Relaxed structures from a DFT study of Al(CH3)3 adsorbed on Al-terminated RuAl(100)

They can include metastable forms and reference structures, such as a clean host or a free molecule. Learned potentials proposed many of the starting structures, and made any amorphous part.

A slab (Al49C3H9Ru36), relaxed in rev-vdW-DF2 with the first 48 atoms held:
97
Lattice="10.7907 0 0 -4.1503 9.9606 0 0 0 30" pbc="T T F"
Al 0 0 6
Al 4.15 0.83 6
Al 8.3 1.66 6
Al 1.66 2.49 6
Al 5.81 3.32 6
Al -0.83 4.15 6
Al 3.32 4.98 6
Al 7.471 5.81 6
Al 0.83 6.64 6
Al 4.98 7.471 6
Al -1.66 8.3 6
Al 2.49 9.131 6
Ru 2.075 0.415 7.496
Ru 6.225 1.245 7.496
Ru -0.415 2.075 7.496
Ru 3.735 2.905 7.496
Ru 7.886 3.735 7.496
Ru 1.245 4.565 7.496
Ru 5.395 5.395 7.496
Ru -1.245 6.225 7.496
Ru 2.905 7.056 7.496
Ru 7.055 7.886 7.496
Ru 0.415 8.716 7.496
Ru 4.565 9.546 7.496
Al 0 0 8.993
Al 4.15 0.83 8.993
Al 8.3 1.66 8.993
Al 1.66 2.49 8.993
Al 5.81 3.32 8.993
Al -0.83 4.15 8.993
Al 3.32 4.98 8.993
Al 7.471 5.81 8.993
Al 0.83 6.64 8.993
Al 4.98 7.471 8.993
Al -1.66 8.3 8.993
Al 2.49 9.131 8.993
Ru 2.075 0.415 10.489
Ru 6.225 1.245 10.489
Ru -0.415 2.075 10.489
Ru 3.735 2.905 10.489
Ru 7.886 3.735 10.489
Ru 1.245 4.565 10.489
Ru 5.395 5.395 10.489
Ru -1.245 6.225 10.489
Ru 2.905 7.056 10.489
Ru 7.055 7.886 10.489
Ru 0.415 8.716 10.489
Ru 4.565 9.546 10.489
Al 4.152 0.837 11.96
Al 8.299 1.66 11.951
Al 1.658 2.526 11.984
Al 5.798 3.322 11.956
Al -0.796 4.162 11.984
Al 3.291 4.982 12.012
Al 7.477 5.815 11.96
Al 0.843 6.614 12.012
Al 4.966 7.463 11.966
Al -1.653 8.289 11.956
Al 2.488 9.114 11.966
Al -4.15 9.959 11.951
Ru 2.074 0.402 13.488
Ru 6.231 1.243 13.508
Ru -0.416 2.074 13.5
Ru 3.731 2.919 13.529
Ru 7.874 3.73 13.488
Ru 5.407 5.397 13.52
Ru -1.23 6.226 13.53
Ru 7.052 7.889 13.508
Ru 0.413 8.726 13.521
Ru 4.57 9.552 13.492
Ru 2.893 7.037 13.564
Ru 1.26 4.587 13.885
Al 10.783 0.003 14.777
Al 4.152 0.841 14.774
Al 8.306 1.654 14.777
Al 1.671 2.384 14.79
Al 5.815 3.307 14.765
Al -0.932 4.119 14.791
Al 7.48 5.816 14.774
Al 4.974 7.486 14.769
Al -1.674 8.3 14.765
Al 2.507 9.13 14.77
Al 3.465 4.997 14.958
Al 0.791 6.779 14.959
Al 1.398 4.789 16.528
H 4.432 5.169 16.958
H 0.562 7.734 16.95
C 3.414 4.828 17.223
C 0.667 6.668 17.225
H 3.536 3.802 17.606
H -0.313 6.374 17.634
H 0.956 2.52 17.773
H -0.521 3.489 17.766
C 0.578 3.554 17.856
H 3.153 5.485 18.07
H 1.395 6.703 18.053
H 0.801 3.901 18.88

A slab (Al49C3H9Ru36), relaxed in rev-vdW-DF2 with the first 48 atoms held:
97
Lattice="10.7907 0 0 -4.1503 9.9606 0 0 0 30" pbc="T T F"
Al 0 0 6
Al 4.15 0.83 6
Al 8.3 1.66 6
Al 1.66 2.49 6
Al 5.81 3.32 6
Al -0.83 4.15 6
Al 3.32 4.98 6
Al 7.471 5.81 6
Al 0.83 6.64 6
Al 4.98 7.471 6
Al -1.66 8.3 6
Al 2.49 9.131 6
Ru 2.075 0.415 7.496
Ru 6.225 1.245 7.496
Ru -0.415 2.075 7.496
Ru 3.735 2.905 7.496
Ru 7.886 3.735 7.496
Ru 1.245 4.565 7.496
Ru 5.395 5.395 7.496
Ru -1.245 6.225 7.496
Ru 2.905 7.056 7.496
Ru 7.055 7.886 7.496
Ru 0.415 8.716 7.496
Ru 4.565 9.546 7.496
Al 0 0 8.993
Al 4.15 0.83 8.993
Al 8.3 1.66 8.993
Al 1.66 2.49 8.993
Al 5.81 3.32 8.993
Al -0.83 4.15 8.993
Al 3.32 4.98 8.993
Al 7.471 5.81 8.993
Al 0.83 6.64 8.993
Al 4.98 7.471 8.993
Al -1.66 8.3 8.993
Al 2.49 9.131 8.993
Ru 2.075 0.415 10.489
Ru 6.225 1.245 10.489
Ru -0.415 2.075 10.489
Ru 3.735 2.905 10.489
Ru 7.886 3.735 10.489
Ru 1.245 4.565 10.489
Ru 5.395 5.395 10.489
Ru -1.245 6.225 10.489
Ru 2.905 7.056 10.489
Ru 7.055 7.886 10.489
Ru 0.415 8.716 10.489
Ru 4.565 9.546 10.489
Al 0.002 0.008 11.96
Al 4.149 0.83 11.951
Al 8.299 1.696 11.984
Al 1.647 2.492 11.956
Al 5.844 3.332 11.984
Al -0.859 4.152 12.011
Al 3.326 4.985 11.96
Al 7.483 5.784 12.012
Al 0.816 6.633 11.966
Al 4.987 7.459 11.956
Al -1.662 8.284 11.966
Al 2.491 9.13 11.951
Ru 2.08 0.413 13.508
Ru 6.225 1.245 13.5
Ru -0.419 2.089 13.529
Ru 3.724 2.9 13.488
Ru 1.256 4.567 13.52
Ru 5.41 5.397 13.529
Ru 2.901 7.059 13.508
Ru 7.053 7.896 13.52
Ru 0.419 8.722 13.492
Ru 4.565 9.533 13.488
Ru -1.257 6.207 13.564
Ru 7.9 3.757 13.886
Al 0.001 0.011 14.774
Al 4.156 0.824 14.777
Al 8.311 1.554 14.791
Al 1.665 2.477 14.765
Al 5.709 3.289 14.791
Al 3.33 4.986 14.774
Al 0.823 6.656 14.77
Al 4.966 7.47 14.765
Al -1.643 8.3 14.77
Al 2.483 9.134 14.777
Al -0.686 4.168 14.959
Al 7.431 5.95 14.959
Al 8.036 3.961 16.529
H 0.283 4.33 16.95
H 7.214 6.907 16.955
C -0.739 4.007 17.224
C 7.298 5.838 17.225
H -0.627 2.987 17.625
H 6.307 5.554 17.614
H 7.582 1.69 17.77
H 6.112 2.671 17.769
C 7.212 2.727 17.855
H -0.989 4.684 18.058
H 8.01 5.857 18.068
H 7.44 3.071 18.88

A slab (Al49C3H9Ru36), relaxed in rev-vdW-DF2 with the first 48 atoms held:
97
Lattice="10.7907 0 0 -4.1503 9.9606 0 0 0 30" pbc="T T F"
Al 0 0 6
Al 4.15 0.83 6
Al 8.3 1.66 6
Al 1.66 2.49 6
Al 5.81 3.32 6
Al -0.83 4.15 6
Al 3.32 4.98 6
Al 7.471 5.81 6
Al 0.83 6.64 6
Al 4.98 7.471 6
Al -1.66 8.3 6
Al 2.49 9.131 6
Ru 2.075 0.415 7.496
Ru 6.225 1.245 7.496
Ru -0.415 2.075 7.496
Ru 3.735 2.905 7.496
Ru 7.886 3.735 7.496
Ru 1.245 4.565 7.496
Ru 5.395 5.395 7.496
Ru -1.245 6.225 7.496
Ru 2.905 7.056 7.496
Ru 7.055 7.886 7.496
Ru 0.415 8.716 7.496
Ru 4.565 9.546 7.496
Al 0 0 8.993
Al 4.15 0.83 8.993
Al 8.3 1.66 8.993
Al 1.66 2.49 8.993
Al 5.81 3.32 8.993
Al -0.83 4.15 8.993
Al 3.32 4.98 8.993
Al 7.471 5.81 8.993
Al 0.83 6.64 8.993
Al 4.98 7.471 8.993
Al -1.66 8.3 8.993
Al 2.49 9.131 8.993
Ru 2.075 0.415 10.489
Ru 6.225 1.245 10.489
Ru -0.415 2.075 10.489
Ru 3.735 2.905 10.489
Ru 7.886 3.735 10.489
Ru 1.245 4.565 10.489
Ru 5.395 5.395 10.489
Ru -1.245 6.225 10.489
Ru 2.905 7.056 10.489
Ru 7.055 7.886 10.489
Ru 0.415 8.716 10.489
Ru 4.565 9.546 10.489
Al 0.021 0.004 11.963
Al 4.152 0.8 12.011
Al 8.292 1.658 11.958
Al 1.665 2.47 11.963
Al 5.806 3.313 11.958
Al -0.832 4.159 11.958
Al 3.318 4.978 11.953
Al 7.476 5.817 11.958
Al 0.817 6.671 11.986
Al 4.982 7.473 11.953
Al -1.632 8.311 12.011
Al 2.456 9.131 11.986
Ru 6.211 1.244 13.533
Ru -0.426 2.083 13.515
Ru 3.732 2.913 13.519
Ru 7.887 3.734 13.493
Ru 1.245 4.548 13.492
Ru 5.39 5.399 13.495
Ru -1.25 6.239 13.532
Ru 2.906 7.055 13.5
Ru 7.047 7.885 13.519
Ru 4.582 9.552 13.492
Ru 2.096 0.401 13.558
Ru 0.397 8.728 13.885
Al 0.009 0.016 14.77
Al 8.285 1.664 14.778
Al 1.649 2.475 14.77
Al 5.822 3.337 14.763
Al -0.839 4.163 14.778
Al 3.323 4.984 14.775
Al 7.459 5.793 14.763
Al 0.86 6.535 14.792
Al 4.978 7.466 14.774
Al 2.599 9.143 14.792
Al 4.135 0.972 14.959
Al -1.797 8.259 14.959
Al 0.191 8.864 16.527
H 3.974 1.943 16.951
H -2.758 8.039 16.953
C 4.295 0.921 17.223
C -1.689 8.13 17.223
H 5.315 1.033 17.624
H -1.402 7.143 17.619
H 1.474 6.937 17.764
H 2.46 8.402 17.765
C 1.422 8.036 17.854
H 3.619 0.669 18.058
H -1.711 8.848 18.06
H 1.082 8.263 18.879

A slab (Al49C3H9Ru36), relaxed in rev-vdW-DF2 with the first 48 atoms held:
97
Lattice="10.7907 0 0 -4.1503 9.9606 0 0 0 30" pbc="T T F"
Al 0 0 6
Al 4.15 0.83 6
Al 8.3 1.66 6
Al 1.66 2.49 6
Al 5.81 3.32 6
Al -0.83 4.15 6
Al 3.32 4.98 6
Al 7.471 5.81 6
Al 0.83 6.64 6
Al 4.98 7.471 6
Al -1.66 8.3 6
Al 2.49 9.131 6
Ru 2.075 0.415 7.496
Ru 6.225 1.245 7.496
Ru -0.415 2.075 7.496
Ru 3.735 2.905 7.496
Ru 7.886 3.735 7.496
Ru 1.245 4.565 7.496
Ru 5.395 5.395 7.496
Ru -1.245 6.225 7.496
Ru 2.905 7.056 7.496
Ru 7.055 7.886 7.496
Ru 0.415 8.716 7.496
Ru 4.565 9.546 7.496
Al 0 0 8.993
Al 4.15 0.83 8.993
Al 8.3 1.66 8.993
Al 1.66 2.49 8.993
Al 5.81 3.32 8.993
Al -0.83 4.15 8.993
Al 3.32 4.98 8.993
Al 7.471 5.81 8.993
Al 0.83 6.64 8.993
Al 4.98 7.471 8.993
Al -1.66 8.3 8.993
Al 2.49 9.131 8.993
Ru 2.075 0.415 10.489
Ru 6.225 1.245 10.489
Ru -0.415 2.075 10.489
Ru 3.735 2.905 10.489
Ru 7.886 3.735 10.489
Ru 1.245 4.565 10.489
Ru 5.395 5.395 10.489
Ru -1.245 6.225 10.489
Ru 2.905 7.056 10.489
Ru 7.055 7.886 10.489
Ru 0.415 8.716 10.489
Ru 4.565 9.546 10.489
Al 0.002 0.007 11.96
Al 4.149 0.83 11.951
Al 8.299 1.696 11.984
Al 1.647 2.492 11.956
Al 5.844 3.332 11.984
Al -0.859 4.152 12.012
Al 3.326 4.985 11.96
Al 7.483 5.784 12.012
Al 0.815 6.633 11.966
Al 4.987 7.46 11.956
Al -1.662 8.284 11.966
Al 2.491 9.13 11.951
Ru 2.08 0.413 13.509
Ru 6.225 1.244 13.5
Ru -0.419 2.089 13.529
Ru 3.724 2.9 13.488
Ru 1.256 4.567 13.52
Ru 5.41 5.397 13.529
Ru 2.901 7.059 13.508
Ru 7.053 7.896 13.521
Ru 0.42 8.722 13.492
Ru 4.565 9.533 13.488
Ru -1.257 6.207 13.564
Ru 7.9 3.757 13.886
Al 0.001 0.011 14.774
Al 4.156 0.824 14.777
Al 8.311 1.554 14.791
Al 1.665 2.477 14.765
Al 5.709 3.289 14.791
Al 3.33 4.986 14.774
Al 0.823 6.656 14.769
Al 4.966 7.47 14.765
Al -1.643 8.3 14.77
Al 2.483 9.133 14.777
Al -0.685 4.168 14.959
Al 7.431 5.95 14.959
Al 8.038 3.961 16.529
H 0.285 4.337 16.953
H 7.204 6.904 16.952
C -0.735 4.008 17.223
C 7.301 5.837 17.225
H -0.619 2.987 17.62
H 6.315 5.546 17.623
H 7.594 1.687 17.766
H 6.123 2.663 17.773
C 7.222 2.723 17.856
H -0.992 4.679 18.06
H 8.019 5.866 18.062
H 7.454 3.063 18.881
